Relaxed structures: I4/mcm Zr2Si(001) on I-42d AgGaTe2(101)

2 cells of Zr2Si(001) on 2 of AgGaTe2(101), with [100] along [010]; the film is strained by +2.9% and −4.5% in the plane and +0.9% along its normal. The learned potential PET-MAD placed the film on the substrate, for up to three pairs of terminations. DFT then relaxed up to 6 Å on each side of the interface, with the rest of the substrate held and the rest of the film rigid, and the same atoms of each slab alone.

The interface (16 Ag, 16 Ga, 20 Si, 32 Te and 40 Zr atoms), relaxed in r2SCAN+rVV10:
124
Lattice="6.3196 0 0 0 13.6224 0 0 0 48" pbc="T T F"
Te 4.111 4.024 6.724
Te 0.951 10.836 6.724
Ag 6.155 2.561 7.448
Ag 2.995 9.372 7.448
Ag 5.965 5.405 8.153
Ag 2.805 12.217 8.153
Te 1.735 1.196 8.635
Te 4.894 8.007 8.635
Ga 3.245 3.361 9.084
Ga 0.085 10.172 9.084
Te 1.73 5.393 9.9
Te 4.889 12.204 9.9
Ga 0.014 0.698 10.577
Ga 3.174 7.51 10.577
Te 4.747 2.707 11.165
Te 1.588 9.518 11.165
Ag 0 4.827 11.982
Ag 3.16 11.638 11.982
Te 1.468 0.085 12.682
Te 4.628 6.896 12.682
Ag 3.16 2.155 13.382
Ag 0 8.966 13.382
Te 1.58 4.276 14.181
Te 4.74 11.087 14.181
Ga 3.16 6.293 14.781
Ga 0 13.104 14.781
Te 4.852 1.551 15.481
Te 1.692 8.362 15.481
Ga 0 3.62 16.181
Ga 3.16 10.432 16.181
Te 4.74 5.638 16.782
Te 1.58 12.449 16.782
Ag 3.16 0.948 17.581
Ag 0 7.759 17.581
Te 1.468 3.017 18.28
Te 4.628 9.828 18.28
Ag 3.16 5.086 18.98
Ag 0 11.897 18.98
Te 4.74 0.396 19.779
Te 1.58 7.207 19.779
Ga 0 2.414 20.38
Ga 3.16 9.225 20.38
Te 4.852 4.483 21.079
Te 1.692 11.294 21.079
Ga 0 6.552 21.779
Ga 3.16 13.363 21.779
Te 1.58 1.758 22.38
Te 4.74 8.569 22.38
Ag 2.987 4.163 23.149
Ag 6.238 10.766 23.186
Te 4.656 12.907 23.905
Te 0.916 5.748 24.043
Ag 2.974 7.385 23.974
Ag 0.118 1.391 24.699
Te 1.772 9.811 25.07
Te 4.644 3.368 25.369
Ga 2.926 12.071 25.682
Te 1.531 0.395 27.006
Te 5.232 7.591 27.245
Ga 3.867 1.943 27.386
Te 2.141 5.542 27.381
Ga 1.017 9.411 27.508
Ga 4.734 4.57 27.856
Te 4.406 11.594 27.878
Zr 0.299 12.784 29.545
Zr 3.434 0.262 29.582
Zr 2.301 3.686 29.611
Zr 0.265 6.043 29.551
Zr 3.413 7.132 29.567
Zr 5.505 9.381 29.593
Zr 5.421 2.495 29.655
Zr 2.293 10.563 29.732
Si 1.307 1.421 30.883
Si 4.437 4.859 30.881
Si 1.29 8.231 30.931
Si 4.487 11.664 31.018
Zr 5.429 0.351 32.202
Zr 3.485 2.543 32.205
Zr 0.308 3.744 32.181
Zr 2.249 5.924 32.194
Zr 5.406 7.149 32.217
Zr 3.49 9.333 32.218
Zr 0.33 10.546 32.215
Zr 2.263 12.75 32.205
Si 1.293 1.439 33.561
Si 4.444 4.843 33.561
Si 1.292 8.233 33.559
Si 4.46 11.656 33.553
Zr 3.483 0.326 34.886
Zr 5.421 2.54 34.89
Zr 2.26 3.732 34.884
Zr 0.323 5.947 34.888
Zr 3.483 7.137 34.886
Zr 5.421 9.351 34.89
Zr 2.26 10.543 34.884
Zr 0.323 12.758 34.888
Si 1.294 1.434 36.222
Si 4.452 4.839 36.219
Si 1.294 8.245 36.222
Si 4.452 11.65 36.219
Zr 5.416 0.336 37.567
Zr 3.487 2.533 37.568
Zr 0.329 3.739 37.567
Zr 2.257 5.939 37.57
Zr 5.416 7.147 37.567
Zr 3.487 9.345 37.568
Zr 0.329 10.55 37.567
Zr 2.257 12.75 37.57
Si 1.292 1.436 38.862
Si 4.454 4.84 38.861
Si 1.292 8.247 38.862
Si 4.454 11.651 38.861
Zr 3.442 0.276 40.217
Zr 5.464 2.591 40.219
Zr 2.302 3.685 40.219
Zr 0.28 5.999 40.22
Zr 3.442 7.087 40.217
Zr 5.464 9.402 40.219
Zr 2.302 10.496 40.219
Zr 0.28 12.81 40.22
Si 1.293 1.436 41.326
Si 4.451 4.84 41.324
Si 1.293 8.247 41.326
Si 4.451 11.651 41.324

The strained slab of I4/mcm Zr2Si(001) alone (20 Si and 40 Zr atoms), relaxed in r2SCAN+rVV10:
60
Lattice="6.3196 0 0 0 13.6224 0 0 0 25.6" pbc="T T F"
Zr 3.486 0.353 6.932
Zr 5.475 2.578 6.933
Zr 2.315 3.759 6.933
Zr 0.327 5.985 6.933
Zr 3.486 7.164 6.932
Zr 5.475 9.389 6.934
Zr 2.315 10.57 6.933
Zr 0.327 12.796 6.933
Si 1.321 1.466 8.172
Si 4.481 4.872 8.171
Si 1.321 8.277 8.171
Si 4.481 11.683 8.171
Zr 5.457 0.358 9.499
Zr 3.505 2.574 9.499
Zr 0.344 3.764 9.499
Zr 2.297 5.979 9.5
Zr 5.457 7.169 9.499
Zr 3.505 9.385 9.499
Zr 0.344 10.575 9.499
Zr 2.297 12.791 9.5
Si 1.321 1.466 10.857
Si 4.481 4.872 10.858
Si 1.321 8.277 10.857
Si 4.481 11.683 10.858
Zr 3.512 0.359 12.19
Zr 5.45 2.573 12.194
Zr 2.288 3.765 12.188
Zr 0.352 5.98 12.193
Zr 3.512 7.17 12.19
Zr 5.45 9.384 12.194
Zr 2.288 10.576 12.188
Zr 0.352 12.791 12.193
Si 1.323 1.467 13.526
Si 4.48 4.872 13.524
Si 1.323 8.278 13.526
Si 4.48 11.683 13.524
Zr 5.445 0.368 14.871
Zr 3.516 2.566 14.872
Zr 0.357 3.772 14.871
Zr 2.286 5.972 14.875
Zr 5.445 7.18 14.871
Zr 3.516 9.378 14.872
Zr 0.357 10.583 14.871
Zr 2.286 12.783 14.875
Si 1.321 1.469 16.166
Si 4.482 4.873 16.166
Si 1.321 8.28 16.166
Si 4.482 11.684 16.166
Zr 3.471 0.309 17.521
Zr 5.493 2.624 17.523
Zr 2.331 3.718 17.523
Zr 0.309 6.032 17.525
Zr 3.471 7.12 17.521
Zr 5.493 9.435 17.523
Zr 2.331 10.529 17.523
Zr 0.309 12.843 17.525
Si 1.322 1.469 18.63
Si 4.48 4.873 18.628
Si 1.322 8.28 18.63
Si 4.48 11.684 18.628

The interface (16 Ag, 16 Ga, 20 Si, 32 Te and 40 Zr atoms), relaxed in r2SCAN+rVV10:
124
Lattice="6.3196 0 0 0 13.6224 0 0 0 48" pbc="T T F"
Te 1.66 1.263 6.867
Te 4.82 8.074 6.867
Te 1.593 5.488 7.808
Te 4.753 12.3 7.808
Ga 2.767 3.211 8.078
Ga 5.927 10.022 8.078
Ga 6.292 0.601 8.736
Ga 3.132 7.412 8.736
Te 4.864 2.736 9.499
Te 1.704 9.548 9.499
Ag 0.142 4.957 10.115
Ag 3.301 11.768 10.115
Te 1.432 0.058 10.875
Te 4.592 6.869 10.875
Ag 3.129 2.126 11.579
Ag 6.289 8.937 11.579
Te 1.58 4.276 12.393
Te 4.74 11.087 12.393
Ga 3.16 6.293 12.994
Ga 0 13.104 12.994
Te 4.852 1.551 13.694
Te 1.692 8.362 13.694
Ga 0 3.62 14.394
Ga 3.16 10.432 14.394
Te 4.74 5.638 14.994
Te 1.58 12.449 14.994
Ag 3.16 0.948 15.793
Ag 0 7.759 15.793
Te 1.468 3.017 16.493
Te 4.628 9.828 16.493
Ag 3.16 5.086 17.193
Ag 0 11.897 17.193
Te 4.74 0.396 17.992
Te 1.58 7.207 17.992
Ga 0 2.414 18.593
Ga 3.16 9.225 18.593
Te 4.852 4.483 19.292
Te 1.692 11.294 19.292
Ga 0 6.552 19.992
Ga 3.16 13.363 19.992
Te 1.58 1.758 20.593
Te 4.74 8.569 20.593
Ag 3.16 3.88 21.392
Ag 0 10.691 21.392
Te 1.468 5.949 22.092
Te 4.628 12.76 22.092
Ag 0 1.207 22.791
Ag 3.16 8.018 22.791
Te 4.984 3.528 23.422
Te 1.713 10.32 23.405
Ga 0.266 5.49 24.477
Ga 3.567 11.907 24.576
Te 4.924 7.774 24.754
Te 2.08 0.581 25.099
Ga 3.942 2.315 25.395
Ga 0.388 9.507 25.405
Ag 3.635 10.218 26.837
Ag 0.351 5.08 27.018
Te 2.868 4.099 27.077
Te 6.237 11.665 27.076
Ag 4.488 6.644 27.199
Te 1.725 8.009 27.216
Ag 2.59 12.737 27.53
Te 5.691 2.146 27.586
Zr 1.492 10.362 29.322
Zr 0.314 0.043 29.409
Zr 3.452 1.318 29.415
Zr 4.639 4.609 29.383
Zr 1.412 3.516 29.462
Zr 0.28 6.914 29.474
Zr 3.523 8.125 29.494
Zr 4.598 11.465 29.456
Si 2.48 5.805 30.711
Si 5.675 9.227 30.698
Si 2.466 12.613 30.728
Si 5.608 2.383 30.811
Zr 4.647 0.084 32.01
Zr 1.492 1.282 32.013
Zr 3.422 3.483 32.023
Zr 0.27 4.717 32.038
Zr 4.674 6.898 32.044
Zr 1.514 8.115 32.029
Zr 3.439 10.302 32.031
Zr 0.285 11.516 32.01
Si 5.623 2.393 33.37
Si 2.469 5.8 33.377
Si 5.638 9.21 33.383
Si 2.465 12.608 33.368
Zr 0.279 0.095 34.712
Zr 3.437 1.287 34.706
Zr 1.5 3.502 34.71
Zr 4.66 4.692 34.708
Zr 0.279 6.906 34.712
Zr 3.437 8.098 34.706
Zr 1.5 10.313 34.71
Zr 4.66 11.503 34.708
Si 5.629 2.394 36.041
Si 2.471 5.8 36.043
Si 5.629 9.205 36.041
Si 2.471 12.611 36.043
Zr 4.665 0.088 37.389
Zr 1.506 1.294 37.388
Zr 3.434 3.494 37.392
Zr 0.273 4.702 37.388
Zr 4.665 6.899 37.389
Zr 1.506 8.105 37.388
Zr 3.434 10.305 37.392
Zr 0.273 11.513 37.388
Si 5.631 2.395 38.683
Si 2.47 5.802 38.683
Si 5.631 9.206 38.683
Si 2.47 12.613 38.683
Zr 0.322 0.146 40.041
Zr 3.479 1.239 40.041
Zr 1.458 3.553 40.042
Zr 4.619 4.642 40.038
Zr 0.322 6.957 40.041
Zr 3.479 8.051 40.041
Zr 1.458 10.365 40.042
Zr 4.619 11.453 40.038
Si 5.628 2.395 41.145
Si 2.471 5.802 41.147
Si 5.628 9.206 41.145
Si 2.471 12.613 41.147

The interface (16 Ag, 16 Ga, 20 Si, 32 Te and 40 Zr atoms), relaxed in r2SCAN+rVV10:
124
Lattice="6.3196 0 0 0 13.6224 0 0 0 48" pbc="T T F"
Te 1.66 1.263 6.581
Te 4.82 8.074 6.581
Te 1.593 5.488 7.521
Te 4.753 12.3 7.521
Ga 2.767 3.211 7.791
Ga 5.927 10.022 7.791
Ga 6.292 0.601 8.449
Ga 3.132 7.412 8.449
Te 4.864 2.736 9.212
Te 1.704 9.548 9.212
Ag 0.142 4.957 9.829
Ag 3.301 11.768 9.829
Te 1.432 0.058 10.588
Te 4.592 6.869 10.588
Ag 3.129 2.126 11.293
Ag 6.289 8.937 11.293
Te 1.58 4.276 12.107
Te 4.74 11.087 12.107
Ga 3.16 6.293 12.707
Ga 0 13.104 12.707
Te 4.852 1.551 13.407
Te 1.692 8.362 13.407
Ga 0 3.62 14.107
Ga 3.16 10.432 14.107
Te 4.74 5.638 14.708
Te 1.58 12.449 14.708
Ag 3.16 0.948 15.507
Ag 0 7.759 15.507
Te 1.468 3.017 16.206
Te 4.628 9.828 16.206
Ag 3.16 5.086 16.906
Ag 0 11.897 16.906
Te 4.74 0.396 17.705
Te 1.58 7.207 17.705
Ga 0 2.414 18.306
Ga 3.16 9.225 18.306
Te 4.852 4.483 19.006
Te 1.692 11.294 19.006
Ga 0 6.552 19.706
Ga 3.16 13.363 19.706
Te 1.58 1.758 20.306
Te 4.74 8.569 20.306
Ag 3.16 3.88 21.105
Ag 0 10.691 21.105
Te 1.468 5.949 21.805
Te 4.628 12.76 21.805
Ag 0 1.207 22.505
Ag 3.16 8.018 22.505
Te 4.801 3.381 23.203
Te 1.609 10.117 23.265
Ga 3.078 12.219 23.835
Ga 6.238 5.455 23.913
Te 1.687 0.645 24.724
Te 4.685 7.404 24.802
Ga 3.263 2.781 25.209
Ga 6.216 9.517 25.164
Te 4.991 11.805 25.558
Te 1.486 4.637 25.931
Te 4.765 2.035 27.281
Ag 2.464 6.781 27.34
Ag 2.078 13.394 27.431
Ag 3.57 10.396 27.476
Te 0.992 9.291 27.668
Ag 1.222 2.473 27.896
Si 4.471 5.943 28.584
Si 4.401 12.576 28.663
Zr 0.169 0.261 29.719
Zr 3.28 1.319 29.724
Zr 5.356 3.636 29.691
Zr 2.208 4.764 29.688
Zr 0.248 7.096 29.727
Zr 3.367 8.261 29.737
Zr 5.428 10.381 29.815
Zr 2.137 11.555 29.791
Si 4.362 5.934 31.006
Si 1.179 2.522 31.077
Si 4.321 12.694 31.078
Si 1.229 9.289 31.178
Zr 5.309 1.408 32.339
Zr 3.386 3.614 32.329
Zr 0.226 4.825 32.328
Zr 2.19 6.985 32.349
Zr 2.144 0.19 32.36
Zr 5.331 8.201 32.37
Zr 3.402 10.402 32.39
Zr 0.214 11.629 32.367
Si 1.188 2.511 33.68
Si 4.357 5.899 33.732
Si 1.2 9.309 33.712
Si 4.349 12.726 33.725
Zr 0.225 0.204 35.035
Zr 3.385 1.395 35.032
Zr 5.323 3.609 35.037
Zr 2.161 4.801 35.03
Zr 0.225 7.016 35.035
Zr 3.385 8.206 35.032
Zr 5.323 10.42 35.037
Zr 2.161 11.612 35.03
Si 4.354 5.908 36.341
Si 4.354 12.719 36.341
Si 1.196 2.502 36.38
Si 1.196 9.313 36.38
Zr 2.167 0.202 37.716
Zr 5.327 1.401 37.716
Zr 3.379 3.608 37.716
Zr 0.222 4.802 37.715
Zr 2.167 7.013 37.716
Zr 5.327 8.212 37.716
Zr 3.379 10.419 37.716
Zr 0.222 11.614 37.715
Si 1.196 2.505 39.027
Si 4.355 5.909 38.998
Si 1.196 9.316 39.027
Si 4.355 12.72 38.998
Zr 0.193 0.233 40.291
Zr 3.357 1.372 40.291
Zr 5.348 3.63 40.29
Zr 2.197 4.774 40.297
Zr 0.193 7.044 40.291
Zr 3.357 8.183 40.291
Zr 5.348 10.441 40.29
Zr 2.197 11.586 40.297
Si 4.355 5.908 41.46
Si 4.355 12.719 41.46

The strained slab of I4/mcm Zr2Si(001) alone (20 Si and 40 Zr atoms), relaxed in r2SCAN+rVV10:
60
Lattice="6.3196 0 0 0 13.6224 0 0 0 25.92" pbc="T T F"
Si 4.36 5.902 6.504
Si 4.36 12.713 6.504
Zr 0.208 0.237 7.697
Zr 3.361 1.384 7.684
Zr 5.359 3.607 7.684
Zr 2.194 4.755 7.697
Zr 0.208 7.048 7.697
Zr 3.361 8.195 7.684
Zr 5.359 10.418 7.684
Zr 2.194 11.565 7.697
Si 1.2 2.496 8.955
Si 4.36 5.902 8.953
Si 1.2 9.307 8.956
Si 4.36 12.713 8.953
Zr 2.175 0.188 10.267
Zr 5.331 1.388 10.273
Zr 3.39 3.604 10.274
Zr 0.226 4.804 10.267
Zr 2.175 6.999 10.267
Zr 5.331 8.199 10.273
Zr 3.39 10.415 10.274
Zr 0.226 11.615 10.267
Si 1.2 2.496 11.622
Si 4.361 5.901 11.646
Si 1.2 9.307 11.622
Si 4.361 12.713 11.646
Zr 0.232 0.199 12.964
Zr 3.392 1.389 12.962
Zr 5.33 3.603 12.966
Zr 2.168 4.795 12.96
Zr 0.232 7.01 12.964
Zr 3.392 8.2 12.962
Zr 5.33 10.414 12.966
Zr 2.168 11.606 12.96
Si 1.203 2.496 14.309
Si 4.361 5.902 14.27
Si 1.203 9.307 14.309
Si 4.361 12.713 14.27
Zr 2.174 0.196 15.645
Zr 5.333 1.395 15.645
Zr 3.386 3.602 15.645
Zr 0.229 4.796 15.644
Zr 2.174 7.007 15.645
Zr 5.333 8.206 15.645
Zr 3.386 10.413 15.645
Zr 0.229 11.608 15.644
Si 4.362 5.903 16.927
Si 4.362 12.714 16.927
Si 1.202 2.499 16.957
Si 1.202 9.31 16.957
Zr 0.2 0.227 18.22
Zr 3.363 1.366 18.22
Zr 5.354 3.624 18.219
Zr 2.204 4.769 18.226
Zr 0.2 7.038 18.22
Zr 3.363 8.177 18.22
Zr 5.354 10.435 18.219
Zr 2.204 11.58 18.226
Si 4.362 5.902 19.389
Si 4.362 12.714 19.389
